Relaxed structures: AgNbO3/BaZr0.5Ti0.5O3 on PbHf0.75Ge0.25O3(001)

Each layer is strained to the substrate's lattice, and an alloy is one ordered cell. In a superlattice, the layers' middles were held while the interfaces relaxed.

Bulk BaZr0.5Ti0.5O3, strained in its (001) plane, started from a⁻a⁻c⁻ tilts (BaZr0.5Ti0.5O3), relaxed in r2SCAN:
{"group": "I4/mmm", "cell": {"a": 5.718, "c": 8.26}, "sites": [["Ba", "4d", 0, 0.5, 0.25], ["O", "4e", 0, 0, 0.2567], ["O", "8h", 0.2423, 0.2423, 0.5], ["Ti", "2b", 0, 0, 0.5], ["Zr", "2a", 0, 0, 0]]}

A superlattice of the two layers (11 Ag, 13 Ba, 11 Nb, 72 O, 7 Ti and 6 Zr atoms), relaxed in r2SCAN:
120
Lattice="5.718 0 0 0 5.718 0 -0.0039 0 48.1311" pbc="T T T"
Ti 3.026 2.836 0.039
O 4.239 4.245 0
Nb 0.144 5.679 0.016
Ag 3.049 0.107 1.892
Ag 0.19 2.785 1.886
O 2.639 2.787 1.91
O 0.113 5.685 1.952
O 4.579 1.716 3.682
O 4.078 4.513 3.687
Nb 3.151 2.909 3.805
Nb 0.27 5.671 3.921
O 1.684 1.163 4.031
O 1.244 4.086 4.04
O 5.38 0.035 5.794
Ag 0.098 2.794 5.823
O 3.156 2.859 5.805
Ag 2.924 0.022 5.864
O 1.427 1.432 7.496
O 1.432 4.291 7.496
Nb 0 0 7.741
Nb 2.859 2.859 7.741
O 4.286 1.427 7.987
O 4.291 4.286 7.987
O 0.372 0.001 9.677
O 2.487 2.86 9.677
Ag 5.688 2.858 9.677
Ag 2.889 5.717 9.677
O 4.286 1.427 11.366
O 4.291 4.286 11.366
Nb 0 0 11.612
Nb 2.859 2.859 11.612
O 1.427 1.432 11.858
O 1.432 4.291 11.858
Ag 2.829 0.001 13.548
Ag 0.03 2.86 13.548
O 3.231 2.858 13.548
O 5.346 5.717 13.548
O 1.255 4.084 15.241
O 1.594 1.252 15.291
Nb 2.62 2.823 15.447
Nb 5.466 0.026 15.507
O 4.482 1.593 15.72
O 4.095 4.486 15.683
O 2.656 2.876 17.395
Ag 5.548 2.956 17.438
O 0.325 5.574 17.405
Ag 2.728 5.643 17.383
O 4.413 1.515 19.189
O 4.123 4.449 19.239
Nb 5.526 0.009 19.295
O 1.579 1.261 19.406
Nb 2.634 2.818 19.393
O 1.276 4.098 19.564
O 5.628 0.044 21.259
O 3.037 2.802 21.299
Ba 2.801 5.676 21.414
Ag 5.599 2.872 21.544
O 1.463 4.224 23.332
O 1.465 1.457 23.365
Ti 2.852 2.832 23.409
O 4.211 4.24 23.424
Zr 5.695 5.704 23.362
O 4.2 1.431 23.454
Ba 5.709 2.846 25.404
O 2.821 2.855 25.368
Ba 2.848 5.703 25.44
O 0.016 5.699 25.486
O 1.379 1.378 27.498
O 4.323 1.377 27.478
Zr 2.852 2.85 27.5
O 1.378 4.321 27.504
O 4.323 4.322 27.485
Ti 5.715 5.708 27.483
Ba 5.713 2.855 29.549
O 5.707 5.714 29.497
O 2.859 2.854 29.606
Ba 2.856 5.713 29.552
Zr -0.001 0 31.613
O 1.472 1.473 31.612
O 4.243 1.473 31.614
Ti 2.858 2.859 31.613
O 1.472 4.245 31.612
O 4.243 4.245 31.614
O 2.856 2.859 33.622
O -0.001 0 33.733
Ba 2.857 0 33.678
Ba -0.002 2.859 33.678
Ti -0.002 0 35.742
O 1.384 1.386 35.743
O 4.33 1.386 35.742
Zr 2.857 2.859 35.742
O 1.384 4.332 35.743
O 4.33 4.332 35.742
O -0.003 0 37.752
Ba 2.857 0 37.807
Ba -0.002 2.859 37.807
O 2.857 2.859 37.863
O 1.473 1.465 39.877
O 4.246 1.465 39.883
Ti 2.857 2.851 39.889
O 1.473 4.238 39.88
O 4.246 4.238 39.885
Zr 0 5.711 39.874
O 2.854 2.844 41.894
Ba 0.002 2.845 41.954
O 0.014 5.704 42.014
Ba 2.861 5.702 41.955
O 1.39 1.36 44.037
O 4.342 1.362 44.007
Zr 2.868 2.837 44.037
O 1.391 4.316 44.033
O 4.344 4.31 44.001
Ti 0.005 5.694 44.004
Ba 0.029 2.825 46.094
O 2.888 2.836 46.139
Ba 2.904 5.691 46.103
O 5.663 5.683 46.089
O 1.398 1.363 48
O 1.38 4.259 48.013
O 4.256 1.427 48.121
